Relaxed structures from a DFT study of an O vacancy near the interface of amorphous ZrO2 on amorphous Al2O3

They can include metastable forms and reference structures, such as a clean host or a free molecule. Learned potentials proposed many of the starting structures, and made any amorphous part.

A periodic cell (Al52O157Zr40, charge +1, net moment 1 μB), relaxed in r2SCAN:
249
Lattice="11 0 0 0 11 0 0 0 23.5601" pbc="T T T"
O 0.686 4.5 0.138
Al 3.267 7.125 0.086
Zr 0.003 6.55 0.157
Zr 4.604 2.237 0.415
Zr 1.093 9.456 0.375
O 9.591 3.082 0.517
O 7.053 7.235 0.523
O 2.296 0.136 0.579
O 3.71 5.398 0.553
Zr 8.11 1.775 0.818
O 10.07 8.276 1.047
Zr 8.013 8.902 1.065
Zr 4.461 9.971 1.054
O 1.634 7.545 1.286
O 4.354 7.758 1.429
O 8.576 10.918 1.423
O 7.426 4.966 1.587
O 0.836 1.924 1.664
O 6.29 9.803 1.777
Zr 5.342 5.771 1.867
O 4.319 1.054 1.991
O 4.988 3.648 2.001
Zr 10.992 3.786 2.148
O 10.201 5.847 2.115
O 0.74 9.812 2.389
O 6.953 1.593 2.598
O 3.32 9.846 2.742
Zr 2.073 0.578 2.764
Zr 10.639 8.047 3.044
O 1.613 4.287 3.073
O 8.485 8.921 3.123
Zr 2.974 7.904 3.275
Zr 8.294 5.328 3.379
O 3.935 6.116 3.378
O 6.643 6.679 3.383
Zr 7.42 10.76 3.462
Zr 5.186 2.355 3.577
O 9.492 3.584 3.573
O 1.241 7.06 3.92
O 3.314 1.55 4.134
O 9.079 0.72 4.191
O 6.949 3.903 4.21
O 9.388 6.945 4.396
O 0.984 0.747 4.478
O 6.037 9.543 4.471
Zr 2.668 4.951 4.596
O 4.414 3.875 4.694
Zr 7.452 7.924 4.875
Zr 8.361 2.487 5.02
O 10.896 8.96 4.955
O 6.501 1.415 5.164
O 3.44 8.318 5.225
Zr 10.414 10.826 5.512
O 1.824 3.382 5.68
O 7.523 5.967 5.716
O 8.459 9.671 5.653
Zr 2.36 1.399 5.975
Zr 5.849 4.709 5.966
Zr 10.894 7.146 6.048
O 1.584 5.902 6.13
Zr 4.791 9.441 6.163
O 10.028 1.949 6.284
O 10.184 5.181 6.324
O 4.174 0.412 6.353
O 4.163 5.845 6.44
O 7.691 3.461 6.715
O 6.51 8.299 6.679
O 1.354 10.825 6.772
O 4.881 3.233 7.188
Zr 0.737 4.127 7.237
O 1.089 8.086 7.438
Zr 5.802 1.417 7.451
Zr 8.479 5.254 7.549
Zr 2.877 6.895 7.566
Zr 7.861 9.654 7.595
O 9.973 10.443 7.568
O 7.821 0.785 7.697
O 9.35 7.368 7.66
O 1.535 2.284 7.936
O 6.409 5.329 7.986
O 3.746 8.733 7.987
O 5.861 10.341 7.964
Zr 9.597 1.593 8.264
O 9.992 3.735 8.434
Zr 0.804 9.885 8.444
O 1.532 5.497 8.538
O 4.106 1.041 8.991
Zr 5.071 4.24 9.004
O 6.229 2.491 9.233
O 3.981 6.172 9.44
O 8.514 9.327 9.535
Zr 4.355 10.026 9.529
O 0.007 0.683 9.556
O 8.625 5.625 9.585
O 3.207 3.663 9.684
Zr 2.251 1.776 9.8
O 2.245 10.496 9.806
Zr 9.534 7.453 9.909
O 8.979 2.162 10.145
O 0.279 8.584 10.077
O 5.893 8.509 10.167
Zr 2.092 5.297 10.512
O 0.826 3.639 10.61
Zr 9.616 4.058 10.616
O 5.774 10.915 10.85
Zr 5.582 1.895 11.062
O 5.537 4.145 11.063
O 10.719 6.036 11.08
Zr 4.715 7.164 11.065
O 3.555 8.834 11.201
Zr 7.359 9.648 11.213
Zr 10.185 0.899 11.484
O 3.672 1.712 11.488
O 8.55 7.868 11.618
Zr 1.511 9 11.692
O 1.283 1.422 11.795
O 8.218 0.384 11.946
O 8.271 4.435 12.14
O 3.194 6.104 12.105
O 6.299 6.533 12.221
O 10.197 2.772 12.305
Al 6.562 4.768 12.298
O 10.92 10.114 12.327
Al 0.912 3.175 12.372
Al 2.739 1.246 12.94
O 6.446 2.167 12.901
Al 10.798 6.269 12.86
O 1.109 7.494 13.044
Al 7.642 7.353 13.142
O 0.783 4.816 13.166
O 7.023 9.098 13.171
O 2.123 10.461 13.393
Al 8.098 1.382 13.516
O 2.233 2.907 13.568
O 9.155 6.292 13.682
O 4.243 0.649 13.818
Al 2.769 6.627 13.797
O 9.811 0.771 13.858
O 6.644 4.634 14.061
O 3.574 8.224 14.104
Al 0.303 10.705 14.088
Al 8.429 4.568 14.173
Al 5.607 1.573 14.38
O 8.632 2.836 14.477
Al 3.597 10.031 14.451
O 4.403 5.895 14.583
O 7.008 0.5 14.688
Al 1.544 4.101 14.845
Al 6.866 9.73 14.83
O 6.806 7.317 14.901
O 0.854 1.206 15.08
Al 10.215 2.142 15.093
O 1.977 5.848 15.242
Al 4.937 7.561 15.161
Al 5.402 4.648 15.296
O 10.823 3.869 15.442
O 5.197 9.503 15.418
O 10.812 9.65 15.405
O 5.195 2.853 15.539
O 8.221 9.203 15.832
O 8.429 5.222 15.973
O 3.045 10.79 15.958
Al 8.194 7.338 16.111
Al 2.177 1.337 16.241
O 2.37 3.195 16.182
O 9.97 7.098 16.389
O 9.63 1.235 16.505
Al 10.231 5.201 16.609
Al 9.314 10.434 16.558
Al 0.052 8.466 16.696
O 4.329 7.362 16.818
Al 2.253 6.257 16.994
O 5.837 4.903 17.051
Al 4.33 10.322 17.192
Al 5.479 2.433 17.311
O 1.624 7.926 17.34
O 5.269 0.761 17.4
O 7.227 2.856 17.514
Al 7.629 4.658 17.499
O 0.706 5.505 17.53
Al 8.487 1.665 17.749
O 7.34 7.171 17.68
O 10.338 9.703 17.823
O 8.007 10.983 17.812
O 2.458 1.542 17.946
Al 2.514 3.388 17.975
Al 5.596 7.634 17.996
O 9.565 4.368 18.101
O 3.178 5.184 18.075
O 5.533 9.362 18.193
O 2.963 10.074 18.401
O 4.384 3.168 18.583
Al 4.888 4.984 18.636
Al 2.12 8.658 18.885
Al 6.894 10.224 18.908
O 1.136 3.547 19.137
Al 0.12 5.05 19.215
O 7.585 5.109 19.24
O 9.092 2.06 19.326
O 5.292 6.592 19.359
Al 10.669 10.377 19.432
Al 2.651 0.504 19.461
Al 7.986 6.945 19.459
O 0.825 0.635 19.749
O 9.72 6.835 19.65
O 7.65 8.829 19.707
Al 8.783 3.837 19.777
O 0.661 8.983 19.843
O 1.106 6.235 20.164
O 3.031 7.914 20.167
O 6.666 0.419 20.272
Al 0.958 2.311 20.393
O 2.713 2.001 20.478
O 5.315 4.433 20.451
Al 3.945 3.211 20.583
Al 10.986 7.544 20.597
O 9.415 10.783 20.575
Al 8.226 1.277 20.72
O 10.227 4.235 20.737
O 3.711 10.629 20.771
Al 2.668 6.306 21.009
O 7.808 3.045 21.068
Al 5.681 6.077 21.184
O 7.243 6.936 21.186
O 2.951 4.522 21.348
Al 5.243 0.275 21.448
Al 7.217 8.676 21.413
Al 3.933 8.872 21.392
O 5.031 2.218 21.602
O 5.634 9.354 21.698
Al 6.344 3.457 21.854
O 4.292 6.948 21.947
O 0.402 2.401 22.099
O 0.031 8.06 22.302
Al 9.486 10.615 22.326
O 8.416 0.996 22.494
Al 10.3 3.843 22.547
O 6.325 5.063 22.611
O 8.367 9.276 22.603
O 1.919 6.347 22.664
O 9.373 5.493 22.943
Al 2.452 4.537 23.115
O 3.08 8.916 23.052
O 0.025 10.949 23.075
O 5.076 0.337 23.231
O 2.721 2.764 23.436
Al 1.232 1.518 23.486
O 6.552 2.693 23.512
Al 7.705 5.7 23.513

A periodic cell (Al52O157Zr40, charge +2), relaxed in r2SCAN:
249
Lattice="11 0 0 0 11 0 0 0 23.5601" pbc="T T T"
O 0.713 4.509 0.115
Zr 0.021 6.538 0.185
Zr 1.122 9.469 0.301
Zr 4.614 2.237 0.429
O 2.327 0.136 0.52
O 9.607 3.083 0.516
O 3.844 5.364 0.51
O 6.956 7.182 0.528
Zr 8.105 1.79 0.79
O 9.888 8.167 1.011
Zr 7.932 8.862 1.027
Zr 4.42 9.995 1.052
O 8.516 10.91 1.391
O 1.376 7.639 1.456
O 4.311 7.738 1.457
O 0.849 1.912 1.633
O 7.457 4.943 1.574
O 6.23 9.774 1.788
Zr 5.412 5.737 1.901
O 4.304 1.028 1.999
O 5.005 3.627 2.045
Zr 0.001 3.765 2.142
O 10.204 5.746 2.094
O 0.603 9.96 2.259
O 6.953 1.607 2.58
O 3.216 9.809 2.726
Zr 2.035 0.584 2.753
Zr 10.663 8.175 2.923
O 1.674 4.266 3.005
O 8.482 8.959 3.1
Zr 8.375 5.343 3.349
Zr 3.001 7.864 3.291
O 3.971 6.087 3.396
O 6.704 6.676 3.376
Zr 7.436 10.771 3.382
Zr 5.198 2.313 3.602
O 9.549 3.577 3.615
O 1.228 7.061 3.953
O 3.312 1.544 4.14
O 7.017 3.933 4.213
O 9.041 0.692 4.263
O 9.464 6.984 4.33
O 0.985 0.745 4.484
Zr 2.735 4.834 4.547
O 6.098 9.608 4.488
O 4.473 3.831 4.739
O 10.999 9.051 4.827
Zr 7.514 7.943 4.872
Zr 8.387 2.506 5.054
O 6.49 1.501 5.212
O 3.481 8.28 5.249
Zr 10.421 10.821 5.543
O 1.763 3.349 5.645
O 7.601 6.012 5.731
O 8.585 9.541 5.744
Zr 0.131 7.159 5.775
Zr 2.371 1.392 5.984
Zr 5.954 4.704 5.96
O 1.723 5.841 6.08
Zr 4.848 9.461 6.162
O 10.088 1.981 6.302
O 4.204 0.425 6.392
O 10.265 5.389 6.44
O 4.282 5.848 6.451
O 7.781 3.537 6.728
O 6.505 8.296 6.654
O 1.386 10.821 6.792
O 4.971 3.246 7.204
Zr 0.756 4.15 7.225
O 1.081 8.064 7.347
Zr 5.862 1.399 7.466
Zr 2.982 6.919 7.464
Zr 8.521 5.362 7.598
O 10.026 10.438 7.606
O 7.87 0.764 7.659
Zr 7.94 9.522 7.668
O 1.628 2.337 7.946
O 9.05 7.542 7.915
O 6.462 5.376 8.004
O 3.748 8.75 7.965
O 5.907 10.314 7.994
Zr 9.616 1.588 8.264
O 10.055 3.763 8.445
Zr 0.838 9.844 8.441
O 1.551 5.593 8.538
Zr 5.161 4.253 8.982
O 4.203 1.067 9.067
O 6.303 2.51 9.248
O 3.961 6.204 9.411
Zr 4.39 10.027 9.522
O 0.072 0.709 9.558
O 8.649 5.63 9.639
O 3.268 3.666 9.674
O 8.621 9.491 9.674
Zr 2.243 1.719 9.815
O 2.293 10.541 9.752
Zr 9.543 7.488 9.974
O 9.012 2.163 10.135
O 0.428 8.491 10.112
O 5.914 8.505 10.173
Zr 2.172 5.181 10.385
O 0.941 3.598 10.634
Zr 9.616 4.07 10.631
O 5.728 10.894 10.937
Zr 5.545 1.888 11.03
O 5.519 4.17 11.056
O 10.739 5.994 11.097
Zr 4.738 7.155 11.056
O 3.494 8.769 11.122
Zr 7.365 9.684 11.259
Zr 10.178 0.906 11.478
O 3.631 1.754 11.497
O 8.527 7.872 11.649
O 1.262 1.391 11.845
Zr 1.507 9.01 11.804
O 8.204 0.428 11.963
O 3.105 6.134 12.011
O 8.258 4.42 12.132
O 6.288 6.521 12.236
O 10.212 2.792 12.285
Al 6.552 4.744 12.309
O 10.897 10.104 12.334
Al 0.925 3.168 12.406
O 6.413 2.186 12.882
Al 10.793 6.235 12.874
Al 2.732 1.253 12.962
O 1.083 7.484 13.072
O 0.774 4.798 13.216
Al 7.625 7.348 13.161
O 7.022 9.099 13.2
O 2.11 10.448 13.413
Al 8.083 1.408 13.52
O 2.252 2.914 13.589
O 9.145 6.277 13.684
O 4.233 0.637 13.807
O 9.808 0.794 13.85
Al 2.759 6.598 13.772
O 6.635 4.62 14.072
O 3.571 8.212 14.052
Al 0.278 10.724 14.103
Al 8.417 4.578 14.197
Al 5.587 1.584 14.358
O 8.632 2.848 14.475
O 4.388 5.873 14.523
Al 3.603 10.023 14.461
O 6.991 0.52 14.687
Al 6.853 9.753 14.843
Al 1.536 4.107 14.87
O 6.794 7.289 14.901
O 0.854 1.215 15.076
Al 10.211 2.154 15.102
Al 4.929 7.544 15.126
O 1.981 5.854 15.249
Al 5.378 4.635 15.291
O 5.183 9.489 15.403
O 10.795 9.659 15.409
O 5.178 2.833 15.548
O 10.82 3.868 15.476
O 8.202 9.203 15.836
O 8.424 5.226 15.981
O 3.051 10.803 15.963
Al 8.189 7.335 16.103
Al 2.168 1.346 16.247
O 2.367 3.199 16.192
O 9.963 7.105 16.384
O 9.628 1.235 16.499
Al 10.227 5.211 16.626
Al 9.3 10.435 16.564
Al 0.043 8.472 16.7
O 4.311 7.329 16.779
O 5.817 4.906 17.04
Al 2.256 6.273 16.997
Al 4.304 10.329 17.215
Al 5.475 2.417 17.322
O 1.621 7.944 17.344
O 5.282 0.739 17.467
O 7.219 2.867 17.522
Al 7.608 4.678 17.504
O 0.698 5.539 17.55
Al 8.488 1.679 17.74
O 7.334 7.153 17.665
O 7.99 0.001 17.789
O 10.326 9.705 17.827
O 2.442 1.543 17.951
Al 2.503 3.393 17.982
Al 5.583 7.61 17.96
O 9.555 4.382 18.111
O 3.158 5.19 18.085
O 5.501 9.334 18.172
O 2.944 10.082 18.418
O 4.364 3.163 18.568
Al 4.864 4.974 18.623
Al 2.099 8.667 18.895
Al 6.846 10.253 18.861
O 1.123 3.563 19.135
Al 0.109 5.07 19.231
O 9.111 2.052 19.314
O 7.578 5.124 19.251
O 5.281 6.584 19.331
Al 7.999 6.97 19.433
Al 10.652 10.382 19.434
Al 2.628 0.519 19.469
O 9.73 6.848 19.65
O 7.644 8.861 19.647
O 0.805 0.642 19.752
Al 8.776 3.832 19.768
O 0.647 8.99 19.857
O 1.083 6.227 20.242
O 3.012 7.918 20.181
O 6.653 0.425 20.257
Al 0.927 2.325 20.383
O 5.293 4.423 20.428
O 2.687 2.018 20.482
Al 3.922 3.221 20.594
Al 10.976 7.558 20.625
O 9.399 10.772 20.58
Al 8.223 1.267 20.696
O 10.215 4.224 20.737
O 3.694 10.652 20.779
O 7.784 3.02 21.027
Al 2.663 6.314 21.03
Al 5.738 6.065 21.116
O 7.259 6.981 21.148
Al 7.214 8.719 21.348
Al 5.24 0.294 21.445
O 2.943 4.542 21.369
Al 3.94 8.905 21.356
O 5.012 2.221 21.607
O 5.631 9.378 21.662
Al 6.338 3.449 21.825
O 4.361 6.947 21.896
O 0.404 2.405 22.098
O 0.079 8.079 22.332
Al 9.466 10.617 22.334
O 8.41 1.009 22.481
Al 10.315 3.852 22.543
O 6.392 5.061 22.533
O 8.329 9.282 22.59
O 2.01 6.401 22.76
O 9.389 5.504 22.936
Al 2.489 4.548 23.14
O 3.138 8.888 23.053
O 0.023 10.947 23.051
O 5.098 0.341 23.237
O 2.74 2.773 23.447
Al 1.254 1.524 23.458
O 6.547 2.715 23.503
Al 7.718 5.69 23.497
Al 3.515 7.087 23.528

A periodic cell (Al52O157Zr40), relaxed in r2SCAN:
249
Lattice="11 0 0 0 11 0 0 0 23.5601" pbc="T T T"
O 0.695 4.507 0.125
Al 3.258 7.14 0.123
Zr 0.008 6.56 0.17
Zr 4.615 2.226 0.425
Zr 1.093 9.465 0.389
O 9.607 3.086 0.502
O 7.059 7.236 0.518
O 2.304 0.136 0.59
O 3.714 5.411 0.563
Zr 8.131 1.775 0.829
O 10.083 8.3 1.041
Zr 8.011 8.916 1.085
Zr 4.465 9.969 1.096
O 1.653 7.556 1.295
O 8.616 10.91 1.351
O 4.359 7.771 1.455
O 7.437 4.951 1.585
O 0.848 1.927 1.667
O 6.299 9.825 1.802
Zr 5.359 5.763 1.875
O 4.315 1.033 1.995
O 4.991 3.643 1.994
Zr 0.005 3.796 2.136
O 10.222 5.863 2.111
O 0.738 9.836 2.389
O 7 1.595 2.597
Zr 2.092 0.587 2.775
O 3.322 9.837 2.802
Zr 10.625 8.074 3.045
O 1.638 4.278 3.059
O 8.489 8.925 3.135
Zr 2.987 7.895 3.342
Zr 8.315 5.329 3.39
O 3.944 6.124 3.39
O 6.649 6.665 3.38
O 9.516 3.563 3.538
Zr 7.403 10.767 3.534
Zr 5.227 2.329 3.566
O 1.235 7.089 3.94
O 9.153 0.699 4.141
O 3.35 1.534 4.152
O 6.971 3.858 4.19
O 9.403 6.949 4.387
O 1.026 0.746 4.503
O 6.011 9.489 4.498
Zr 2.702 4.904 4.588
O 4.442 3.861 4.67
Zr 7.45 7.9 4.883
Zr 8.41 2.459 4.979
O 10.897 8.972 4.967
O 6.585 1.337 5.162
O 3.454 8.225 5.36
Zr 10.44 10.84 5.496
O 8.431 9.721 5.641
O 1.822 3.361 5.684
O 7.574 5.929 5.683
Zr 5.899 4.644 5.925
Zr 2.409 1.401 5.996
Zr 10.909 7.13 6.006
O 1.602 5.886 6.111
Zr 4.838 9.438 6.205
O 10.044 1.942 6.277
O 10.208 5.146 6.299
O 4.226 0.416 6.382
O 4.169 5.741 6.466
O 7.656 3.412 6.698
O 6.551 8.289 6.725
O 1.424 10.833 6.81
O 4.835 3.194 7.183
Zr 0.767 4.151 7.23
Zr 5.879 1.439 7.408
Zr 2.93 6.928 7.439
O 1.096 8.095 7.406
Zr 8.5 5.234 7.524
Zr 7.908 9.654 7.598
O 10.025 10.426 7.564
O 7.88 0.777 7.741
O 9.368 7.354 7.657
O 1.52 2.295 7.97
O 6.43 5.326 7.956
O 3.757 8.75 8.018
O 5.898 10.357 7.983
Zr 9.666 1.581 8.258
O 10.014 3.741 8.435
Zr 0.841 9.842 8.435
O 1.488 5.615 8.571
Zr 5.066 4.255 8.925
O 4.138 1.05 9.084
O 6.253 2.526 9.207
O 3.919 6.187 9.402
O 0.049 0.661 9.585
O 8.633 5.628 9.572
O 8.569 9.337 9.553
Zr 4.375 10.016 9.557
O 3.195 3.661 9.656
Zr 2.219 1.714 9.818
Zr 9.575 7.441 9.877
O 2.268 10.496 9.886
O 9.015 2.151 10.135
O 0.416 8.438 10.115
O 5.902 8.503 10.182
Zr 2.12 5.202 10.408
O 0.885 3.599 10.635
Zr 9.601 4.068 10.605
O 5.762 10.907 10.914
Zr 5.519 1.899 10.985
O 5.49 4.189 11.024
Zr 4.735 7.11 11.037
O 10.726 5.974 11.074
O 3.526 8.736 11.159
Zr 7.383 9.644 11.206
Zr 10.175 0.917 11.485
O 3.623 1.77 11.512
O 8.564 7.858 11.601
Zr 1.514 9.063 11.721
O 8.218 0.388 11.945
O 1.25 1.409 11.855
O 3.123 6.123 12.033
O 8.244 4.423 12.115
O 6.304 6.514 12.219
O 10.186 2.801 12.302
Al 6.536 4.737 12.28
O 10.894 10.114 12.332
Al 0.899 3.18 12.406
O 6.415 2.183 12.848
Al 10.801 6.261 12.842
Al 2.721 1.263 12.965
O 1.098 7.499 13.034
Al 7.651 7.342 13.116
O 0.764 4.813 13.21
O 7.044 9.089 13.163
O 2.103 10.471 13.421
Al 8.077 1.4 13.489
O 2.227 2.92 13.595
O 9.152 6.277 13.666
O 4.224 0.65 13.816
Al 2.735 6.632 13.758
O 9.799 0.791 13.854
O 6.63 4.626 14.049
O 3.556 8.227 14.086
Al 0.28 10.719 14.095
Al 8.413 4.574 14.159
Al 5.591 1.592 14.334
O 8.614 2.844 14.466
O 4.387 5.893 14.537
Al 3.59 10.033 14.459
O 6.987 0.513 14.655
Al 6.858 9.742 14.808
Al 1.53 4.114 14.864
O 6.797 7.306 14.888
O 0.838 1.212 15.094
Al 10.195 2.15 15.097
Al 4.926 7.557 15.131
O 1.977 5.86 15.243
Al 5.383 4.653 15.276
O 5.191 9.501 15.393
O 10.793 9.658 15.409
O 5.18 2.854 15.517
O 10.811 3.864 15.464
O 8.201 9.211 15.824
O 8.419 5.226 15.963
O 3.039 10.794 15.965
Al 8.179 7.343 16.099
Al 2.166 1.342 16.249
O 2.36 3.2 16.194
O 9.955 7.107 16.384
O 9.604 1.234 16.498
Al 10.218 5.207 16.611
Al 9.297 10.434 16.561
Al 0.041 8.473 16.701
O 4.325 7.357 16.793
O 5.822 4.904 17.034
Al 2.246 6.265 16.992
Al 4.319 10.331 17.2
Al 5.467 2.439 17.292
O 1.617 7.936 17.342
O 5.26 0.767 17.4
O 7.215 2.858 17.499
Al 7.615 4.66 17.485
O 0.694 5.519 17.53
Al 8.467 1.663 17.746
O 7.332 7.174 17.669
O 10.325 9.711 17.827
O 7.988 10.981 17.808
O 2.453 1.542 17.952
Al 2.513 3.39 17.984
Al 5.586 7.631 17.979
O 9.554 4.369 18.095
O 3.168 5.191 18.073
O 5.526 9.36 18.181
O 2.958 10.076 18.407
O 4.38 3.173 18.57
Al 4.88 4.985 18.633
Al 2.112 8.661 18.893
Al 6.885 10.219 18.912
O 1.129 3.553 19.135
Al 0.112 5.059 19.218
O 7.574 5.111 19.224
O 9.087 2.055 19.315
O 5.284 6.595 19.344
Al 7.982 6.945 19.449
Al 10.661 10.38 19.444
Al 2.649 0.505 19.47
O 9.72 6.826 19.642
O 7.656 8.829 19.699
O 0.823 0.637 19.753
Al 8.774 3.836 19.767
O 0.649 8.98 19.84
O 1.105 6.235 20.172
O 3.024 7.921 20.175
O 6.66 0.419 20.267
Al 0.956 2.317 20.394
O 5.305 4.437 20.446
O 2.713 2.011 20.471
Al 3.944 3.218 20.599
Al 10.979 7.541 20.604
O 9.411 10.783 20.587
Al 8.224 1.275 20.717
O 10.217 4.232 20.729
O 3.705 10.633 20.778
O 7.79 3.043 21.041
Al 2.668 6.314 21.025
Al 5.682 6.077 21.184
O 7.241 6.936 21.166
O 2.948 4.528 21.356
Al 7.224 8.673 21.411
Al 3.934 8.868 21.406
Al 5.244 0.268 21.456
O 5.03 2.218 21.608
O 5.639 9.354 21.67
Al 6.349 3.45 21.865
O 4.296 6.951 21.944
O 0.414 2.41 22.097
O 0.03 8.06 22.299
Al 9.476 10.625 22.353
O 8.417 1.016 22.482
Al 10.311 3.853 22.545
O 6.34 5.062 22.603
O 8.363 9.274 22.602
O 1.926 6.36 22.675
O 9.38 5.499 22.94
Al 2.463 4.545 23.127
O 3.092 8.92 23.063
O 0.04 10.958 23.061
O 5.077 0.318 23.237
O 2.734 2.768 23.439
Al 1.239 1.52 23.492
O 6.562 2.682 23.511
Al 7.715 5.697 23.525

A periodic cell (Al52O157Zr40), relaxed in r2SCAN:
249
Lattice="11 0 0 0 11 0 0 0 23.5601" pbc="T T T"
O 0.695 4.504 0.137
Al 3.271 7.128 0.077
Zr 0.01 6.554 0.157
Zr 4.612 2.244 0.418
Zr 1.101 9.46 0.383
O 9.597 3.085 0.515
O 3.714 5.4 0.544
O 7.076 7.241 0.516
O 2.299 0.144 0.573
Zr 8.116 1.779 0.822
O 10.087 8.282 1.05
Zr 4.473 9.974 1.041
Zr 8.027 8.908 1.068
O 1.657 7.543 1.262
O 4.367 7.76 1.412
O 8.592 10.925 1.414
O 7.425 4.967 1.594
O 0.844 1.936 1.665
O 6.301 9.81 1.766
Zr 5.335 5.776 1.877
O 4.328 1.062 1.988
O 4.989 3.656 1.997
O 10.211 5.858 2.112
Zr -0.001 3.802 2.163
O 0.756 9.797 2.395
O 6.95 1.598 2.587
O 3.325 9.857 2.708
Zr 2.079 0.587 2.765
O 1.604 4.306 3.095
Zr 10.633 8.034 3.059
O 8.487 8.925 3.121
Zr 2.963 7.913 3.247
Zr 8.272 5.322 3.401
O 3.927 6.125 3.371
O 6.634 6.686 3.377
Zr 7.413 10.768 3.467
Zr 5.181 2.371 3.585
O 9.487 3.587 3.574
O 1.244 7.047 3.904
O 3.3 1.578 4.12
O 9.075 0.721 4.194
O 6.936 3.904 4.217
O 9.374 6.938 4.398
O 0.983 0.741 4.476
O 6.041 9.544 4.462
Zr 2.658 4.992 4.631
O 4.401 3.895 4.691
Zr 7.441 7.93 4.878
Zr 8.354 2.489 5.029
O 10.89 8.948 4.964
O 6.497 1.408 5.139
O 3.426 8.374 5.154
Zr 10.41 10.822 5.52
O 8.454 9.666 5.647
O 1.824 3.395 5.675
O 7.499 5.965 5.716
Zr 2.351 1.404 5.981
Zr 5.8 4.743 5.991
Zr 10.861 7.138 6.075
O 1.559 5.917 6.166
Zr 4.766 9.435 6.154
O 4.168 0.41 6.29
O 10.026 1.951 6.283
O 10.157 5.163 6.308
O 4.13 5.868 6.456
O 7.679 3.441 6.721
O 6.496 8.301 6.672
O 1.331 10.838 6.776
O 4.845 3.233 7.189
Zr 0.718 4.123 7.232
Zr 5.772 1.415 7.431
O 1.057 8.085 7.458
Zr 8.46 5.233 7.554
Zr 7.828 9.675 7.587
O 9.946 10.445 7.569
O 7.8 0.795 7.669
Zr 2.82 6.902 7.691
O 9.337 7.338 7.653
O 1.522 2.298 7.924
O 5.835 10.355 7.937
O 6.398 5.294 7.995
O 3.743 8.746 7.975
Zr 9.573 1.598 8.265
O 9.977 3.728 8.432
Zr 0.776 9.875 8.456
O 1.512 5.449 8.562
O 3.984 0.997 8.881
Zr 5.046 4.214 9.029
O 6.168 2.432 9.23
O 0.003 0.703 9.544
O 4.043 6.09 9.452
O 8.457 9.319 9.514
Zr 4.329 10.041 9.531
O 8.61 5.601 9.586
Zr 2.253 1.787 9.783
O 3.186 3.642 9.754
Zr 9.497 7.454 9.911
O 2.208 10.414 9.859
O 8.949 2.163 10.142
O 5.851 8.513 10.14
O 0.147 8.659 10.058
Zr 2.083 5.366 10.541
O 0.788 3.698 10.626
Zr 9.614 4.05 10.621
O 5.821 10.952 10.728
Zr 5.639 1.902 11.121
O 5.58 4.085 11.076
O 10.696 6.075 11.089
Zr 4.599 7.235 11.067
Zr 7.32 9.638 11.195
O 3.664 9.01 11.376
Zr 10.193 0.862 11.482
O 3.721 1.627 11.459
O 8.496 7.863 11.607
Zr 1.566 8.981 11.583
O 1.302 1.442 11.764
O 8.214 0.369 11.952
O 8.268 4.456 12.159
O 3.227 6.019 12.164
O 6.233 6.556 12.221
O 10.189 2.737 12.302
Al 6.55 4.814 12.294
O 10.944 10.108 12.314
Al 0.901 3.179 12.36
Al 2.755 1.235 12.916
Al 10.796 6.295 12.867
O 6.48 2.148 12.952
O 1.141 7.481 13.033
Al 7.598 7.36 13.131
O 0.739 4.808 13.181
O 6.99 9.108 13.169
O 2.131 10.481 13.402
Al 8.119 1.361 13.533
O 2.237 2.908 13.547
O 9.139 6.321 13.69
O 4.263 0.652 13.825
Al 2.748 6.635 13.802
O 9.819 0.748 13.873
O 6.639 4.639 14.06
O 3.568 8.217 14.142
Al 0.329 10.684 14.069
Al 8.427 4.565 14.151
Al 5.628 1.552 14.415
Al 3.594 10.032 14.44
O 8.649 2.833 14.481
O 4.396 5.887 14.631
O 7.032 0.481 14.723
Al 1.546 4.096 14.833
Al 6.868 9.71 14.839
O 6.795 7.329 14.909
O 0.863 1.205 15.079
Al 10.231 2.132 15.093
O 1.966 5.842 15.246
Al 4.926 7.552 15.178
Al 5.407 4.64 15.304
O 5.199 9.505 15.442
O 10.828 9.647 15.404
O 10.838 3.854 15.462
O 5.213 2.844 15.56
O 8.238 9.19 15.829
O 8.435 5.221 15.97
O 3.061 10.796 15.957
Al 8.207 7.322 16.096
Al 2.189 1.338 16.23
O 2.388 3.196 16.172
O 9.983 7.088 16.39
O 9.647 1.232 16.511
Al 9.331 10.43 16.544
Al 10.244 5.194 16.605
Al 0.06 8.46 16.691
O 4.327 7.366 16.842
Al 2.262 6.252 16.991
O 5.849 4.9 17.06
Al 4.348 10.312 17.177
Al 5.493 2.427 17.327
O 1.63 7.92 17.339
O 5.281 0.755 17.42
O 7.241 2.853 17.528
Al 7.64 4.659 17.5
O 0.716 5.499 17.534
Al 8.504 1.662 17.75
O 7.353 7.168 17.676
O 10.346 9.698 17.82
O 8.02 10.98 17.808
O 2.465 1.544 17.939
Al 2.518 3.388 17.966
Al 5.61 7.633 18
O 9.573 4.367 18.102
O 3.186 5.18 18.075
O 5.545 9.359 18.199
O 2.975 10.072 18.392
O 4.392 3.166 18.589
Al 4.896 4.985 18.637
Al 2.132 8.657 18.877
Al 6.904 10.227 18.903
O 1.143 3.543 19.137
Al 0.13 5.048 19.214
O 7.598 5.112 19.242
O 9.11 2.058 19.327
Al 2.664 0.503 19.448
O 5.304 6.591 19.361
Al 10.678 10.374 19.428
Al 7.998 6.948 19.454
O 9.731 6.838 19.649
O 0.837 0.631 19.743
O 7.664 8.834 19.705
Al 8.793 3.837 19.776
O 0.675 8.982 19.84
O 1.117 6.236 20.158
O 3.043 7.914 20.16
O 6.679 0.42 20.27
Al 0.969 2.305 20.391
O 2.723 1.997 20.474
O 5.324 4.435 20.451
Al 3.954 3.21 20.576
Al 10.998 7.545 20.595
O 9.429 10.784 20.575
Al 8.238 1.278 20.719
O 10.234 4.24 20.738
O 3.726 10.629 20.76
Al 2.68 6.305 21.001
O 7.813 3.044 21.059
Al 5.696 6.079 21.182
O 7.253 6.942 21.178
O 2.959 4.521 21.34
Al 5.253 0.28 21.442
Al 7.23 8.68 21.411
Al 3.944 8.874 21.385
O 5.043 2.219 21.591
O 5.644 9.357 21.696
Al 6.353 3.459 21.85
O 4.302 6.948 21.94
O 0.41 2.402 22.095
O 0.034 8.06 22.297
Al 9.494 10.62 22.328
O 8.425 1.002 22.49
Al 10.309 3.846 22.551
O 6.343 5.067 22.606
O 8.377 9.281 22.601
O 1.926 6.347 22.65
O 9.38 5.493 22.945
O 3.089 8.921 23.04
Al 2.458 4.54 23.108
O 0.031 10.952 23.077
O 5.081 0.345 23.223
O 2.729 2.768 23.43
Al 1.238 1.525 23.489
O 6.559 2.696 23.506
Al 7.715 5.697 23.525
